Relaxed surfaces of PtSnSe (Pca21)

Miller indices refer to the conventional cell with roughly a = 6.3 Å, b = 6.3 Å, c = 6.3 Å. A slab's termination, or an adsorbate's site, needn't be the most stable one. Unless it was free, the lattice is the bulk crystal's, which may come from another functional.

A (010) slab (8 Pt, 8 Se and 8 Sn atoms), relaxed in r2SCAN:
24
Lattice="6.2968 0 0 0 6.3197 0 0 0 25.3215" pbc="T T F"
Se 5.378 0.813 7.158
Se 2.229 2.347 7.158
Pt 3.118 0.105 7.991
Pt 6.266 3.055 7.991
Sn 3.857 3.935 8.565
Sn 0.709 5.544 8.565
Sn 4.013 0.797 10.344
Sn 0.865 2.363 10.344
Pt 3.218 3.204 11.068
Pt 0.07 6.275 11.068
Se 5.59 3.936 11.798
Se 2.442 5.544 11.798
Se 5.59 0.776 13.523
Se 2.442 2.384 13.523
Pt 3.218 0.044 14.254
Pt 0.07 3.115 14.254
Sn 4.013 3.957 14.978
Sn 0.865 5.523 14.978
Sn 3.857 0.776 16.757
Sn 0.709 2.384 16.757
Pt 3.118 3.265 17.331
Pt 6.266 6.214 17.331
Se 5.378 3.973 18.164
Se 2.229 5.507 18.164
